Relaxed structures: Hg0.1875Cd0.8125S/Cd0.875Mg0.125S on InP(001)

Each layer is strained to the substrate's lattice, and an alloy is one quasirandom cell.

A superlattice of the two layers (Cd41Hg4Mg3S48), relaxed in r2SCAN:
96
Lattice="8.3226 0 0 0 8.3226 0 0 0 34.821" pbc="T T T"
Hg 0.002 0.003 0.716
Cd 4.159 0.003 0.728
Cd 0.002 4.159 0.746
Cd 4.159 4.159 0.743
S 2.092 0.001 2.202
S 6.23 0.001 2.198
S 2.081 4.161 2.201
S 6.242 4.16 2.197
Cd 2.087 2.082 3.657
Cd 6.235 2.082 3.654
Cd 2.087 6.241 3.655
Cd 6.235 6.241 3.652
S 4.161 2.08 5.121
S 8.321 2.08 5.098
S 4.162 6.242 5.121
S 8.321 6.242 5.097
Cd 4.161 -0.001 6.577
Hg 8.322 -0.001 6.591
Hg -0.001 4.161 6.591
Cd 4.161 4.161 6.578
S 2.097 -0.001 8.059
S 6.224 -0.001 8.06
S 2.097 4.161 8.06
S 6.224 4.161 8.06
Cd 2.081 2.078 9.515
Cd 6.241 2.078 9.515
Cd 2.081 6.243 9.515
Cd 6.241 6.243 9.515
S 0 2.091 10.968
S 4.161 2.078 10.975
S 0 6.23 10.968
S 4.161 6.243 10.975
Cd -0.001 4.16 12.442
Cd 4.161 4.16 12.427
Cd 4.161 8.322 12.431
Hg 8.322 8.322 12.455
S 2.105 -0.001 13.923
S 2.084 4.16 13.888
S 6.238 4.16 13.889
S 6.216 8.322 13.924
Cd 2.097 2.093 15.364
Cd 6.225 2.093 15.366
Cd 2.097 6.227 15.36
Cd 6.225 6.227 15.363
S 0.001 2.084 16.794
S 0.001 6.239 16.794
S 4.16 2.146 16.853
S 4.16 6.171 16.854
Cd 0.003 0.001 18.24
Mg 4.158 4.156 18.248
Cd 4.159 8.319 18.225
Cd 0.001 4.161 18.255
S 2.141 4.156 19.64
S 6.18 4.159 19.629
S 2.083 0.008 19.692
S 6.24 0.004 19.682
Cd 2.087 2.096 21.138
Cd 6.237 2.096 21.119
Cd 2.086 6.229 21.116
Cd 6.236 6.228 21.108
S 4.171 2.083 22.598
S 8.313 2.085 22.585
S 4.164 6.242 22.574
S 8.319 6.238 22.561
Cd 4.179 4.172 24.039
Cd 8.305 4.171 24.038
Cd 4.178 8.315 24.038
Cd 8.305 8.314 24.037
S 2.081 4.164 25.463
S 6.242 4.228 25.52
S 2.083 8.32 25.474
S 6.238 8.263 25.53
Cd 2.094 2.085 26.916
Cd 6.226 2.089 26.901
Cd 2.097 6.237 26.93
Mg 6.232 6.24 26.916
S 8.319 2.083 28.338
S 4.227 6.178 28.333
S 8.262 6.242 28.281
S 4.163 2.139 28.389
Cd 4.171 8.304 29.742
Mg 4.167 4.174 29.75
Cd 8.312 4.18 29.77
Cd 8.315 8.308 29.759
S 2.143 4.173 31.132
S 6.174 4.165 31.154
S 2.085 8.314 31.193
S 6.24 8.32 31.216
Cd 2.093 2.1 32.615
Cd 6.231 2.099 32.635
Cd 2.092 6.225 32.636
Cd 6.23 6.224 32.644
S 0.006 2.109 34.066
S 4.155 2.086 34.099
S 0.002 6.214 34.077
S 4.158 6.237 34.11
